Relaxed surfaces of YCuZn (Pnma)

Miller indices refer to the conventional cell with roughly a = 6.9 Å, b = 4.4 Å, c = 7.4 Å. A slab's termination, or an adsorbate's site, needn't be the most stable one. Unless it was free, the lattice is the bulk crystal's, which may come from another functional.

A (101) slab (8 Cu, 8 Y and 8 Zn atoms), relaxed in RPBE:
24
Lattice="4.4512 0 0 0 10.309 0 0 0 23.5851" pbc="T T F"
Y 3.338 1.87 7.788
Zn 3.338 5.03 7.862
Y 1.113 7.103 7.858
Cu 1.113 10.19 8.02
Cu 1.113 4.001 8.503
Zn 3.338 9.196 8.513
Zn 1.113 1.777 9.804
Cu 3.338 6.963 9.79
Cu 3.338 0.882 10.725
Y 3.338 3.838 10.684
Zn 1.113 5.978 10.653
Y 1.113 9.082 10.779
Y 3.338 6.673 12.806
Y 1.113 1.608 12.901
Cu 1.113 4.564 12.86
Zn 3.338 9.778 12.932
Zn 3.338 3.669 13.781
Cu 1.113 8.793 13.795
Cu 3.338 1.446 15.082
Zn 1.113 6.56 15.072
Cu 3.338 5.566 15.565
Zn 1.113 0.417 15.723
Y 3.338 8.652 15.727
Y 1.113 3.576 15.797

A (101) slab with N added as an adsorbate (16 Cu, 1 N, 16 Y and 16 Zn atoms), relaxed in RPBE with the first 24 atoms held:
49
Lattice="8.9023 0 0 0 10.309 0 0 0 23.5851" pbc="T T F"
Y 3.338 1.87 6.538
Y 7.79 1.87 6.538
Zn 3.338 5.03 6.612
Zn 7.79 5.03 6.612
Y 1.113 7.103 6.608
Y 5.564 7.103 6.608
Cu 1.113 10.19 6.77
Cu 5.564 10.19 6.77
Cu 1.113 4.001 7.253
Cu 5.564 4.001 7.253
Zn 3.338 9.196 7.263
Zn 7.79 9.196 7.263
Cu 3.338 6.963 8.54
Cu 7.79 6.963 8.54
Zn 1.113 1.777 8.554
Zn 5.564 1.777 8.554
Y 3.338 3.838 9.434
Y 7.79 3.838 9.434
Zn 1.113 5.978 9.403
Zn 5.564 5.978 9.403
Cu 3.338 0.882 9.475
Cu 7.79 0.882 9.475
Y 1.113 9.082 9.529
Y 5.564 9.082 9.529
Y 3.338 6.67 11.535
Y 1.143 1.645 11.611
Y 5.532 1.645 11.611
Cu 1.116 4.59 11.633
Cu 5.56 4.59 11.632
Y 7.79 6.715 11.58
Zn 3.338 9.798 11.704
Zn 7.789 9.865 11.758
Zn 7.79 3.7 12.5
Cu 1.127 8.761 12.521
Cu 5.549 8.761 12.52
Zn 3.339 3.695 12.55
Cu 3.338 1.422 13.753
Zn 1.097 6.548 13.811
Zn 5.579 6.549 13.81
Cu 7.789 1.498 13.906
Zn 1.126 0.37 14.349
Zn 5.549 0.37 14.348
Cu 3.338 5.598 14.329
Cu 7.789 5.582 14.368
Y 3.338 8.604 14.476
Y 7.788 8.615 14.485
N 7.791 3.533 14.71
Y 1.061 3.552 14.667
Y 5.618 3.552 14.668

A (101) slab with N added as an adsorbate (16 Cu, 1 N, 16 Y and 16 Zn atoms), relaxed in RPBE with the first 24 atoms held:
49
Lattice="8.9023 0 0 0 10.309 0 0 0 23.5851" pbc="T T F"
Y 3.338 1.87 6.538
Y 7.79 1.87 6.538
Zn 3.338 5.03 6.612
Zn 7.79 5.03 6.612
Y 1.113 7.103 6.608
Y 5.564 7.103 6.608
Cu 1.113 10.19 6.77
Cu 5.564 10.19 6.77
Cu 1.113 4.001 7.253
Cu 5.564 4.001 7.253
Zn 3.338 9.196 7.263
Zn 7.79 9.196 7.263
Cu 3.338 6.963 8.54
Cu 7.79 6.963 8.54
Zn 1.113 1.777 8.554
Zn 5.564 1.777 8.554
Y 3.338 3.838 9.434
Y 7.79 3.838 9.434
Zn 1.113 5.978 9.403
Zn 5.564 5.978 9.403
Cu 3.338 0.882 9.475
Cu 7.79 0.882 9.475
Y 1.113 9.082 9.529
Y 5.564 9.082 9.529
Y 5.564 1.603 11.615
Cu 1.113 4.551 11.59
Cu 5.564 4.611 11.634
Y 3.311 6.701 11.569
Y 7.817 6.701 11.569
Y 1.113 1.599 11.652
Zn 3.344 9.787 11.719
Zn 7.784 9.787 11.719
Zn 3.359 3.661 12.506
Zn 7.769 3.661 12.506
Cu 1.113 8.837 12.53
Cu 5.564 8.823 12.53
Cu 3.341 1.468 13.838
Cu 7.787 1.468 13.838
Zn 5.564 6.588 13.758
Zn 1.113 6.655 14.002
Cu 3.349 5.578 14.244
Cu 7.779 5.578 14.244
Zn 1.113 0.518 14.533
Zn 5.564 0.462 14.468
Y 1.113 3.609 14.486
Y 5.564 3.587 14.521
Y 3.283 8.702 14.631
Y 7.845 8.702 14.631
N 1.113 8.769 14.795

A (101) slab with N added as an adsorbate (16 Cu, 1 N, 16 Y and 16 Zn atoms), relaxed in RPBE with the first 24 atoms held:
49
Lattice="8.9023 0 0 0 10.309 0 0 0 23.5851" pbc="T T F"
Y 3.338 1.87 6.538
Y 7.79 1.87 6.538
Zn 3.338 5.03 6.612
Zn 7.79 5.03 6.612
Y 1.113 7.103 6.608
Y 5.564 7.103 6.608
Cu 1.113 10.19 6.77
Cu 5.564 10.19 6.77
Cu 1.113 4.001 7.253
Cu 5.564 4.001 7.253
Zn 3.338 9.196 7.263
Zn 7.79 9.196 7.263
Cu 3.338 6.963 8.54
Cu 7.79 6.963 8.54
Zn 1.113 1.777 8.554
Zn 5.564 1.777 8.554
Y 3.338 3.838 9.434
Y 7.79 3.838 9.434
Zn 1.113 5.978 9.403
Zn 5.564 5.978 9.403
Cu 3.338 0.882 9.475
Cu 7.79 0.882 9.475
Y 1.113 9.082 9.529
Y 5.564 9.082 9.529
Y 5.564 1.64 11.597
Cu 1.113 4.58 11.59
Cu 5.564 4.617 11.641
Y 3.371 6.725 11.557
Y 7.757 6.725 11.557
Y 1.113 1.597 11.674
Zn 3.359 9.812 11.752
Zn 7.769 9.812 11.752
Cu 1.113 8.807 12.448
Zn 3.343 3.682 12.496
Zn 7.785 3.682 12.496
Cu 5.564 8.803 12.55
Zn 1.113 6.519 13.647
Cu 3.359 1.468 13.789
Cu 7.769 1.468 13.789
Zn 5.564 6.624 13.858
Cu 3.355 5.573 14.246
Cu 7.773 5.573 14.246
Zn 5.564 0.37 14.404
Y 1.113 3.62 14.498
Y 5.564 3.571 14.511
Zn 1.113 0.601 14.58
Y 3.131 8.664 14.701
Y 7.997 8.664 14.701
N 1.113 9.058 15.255
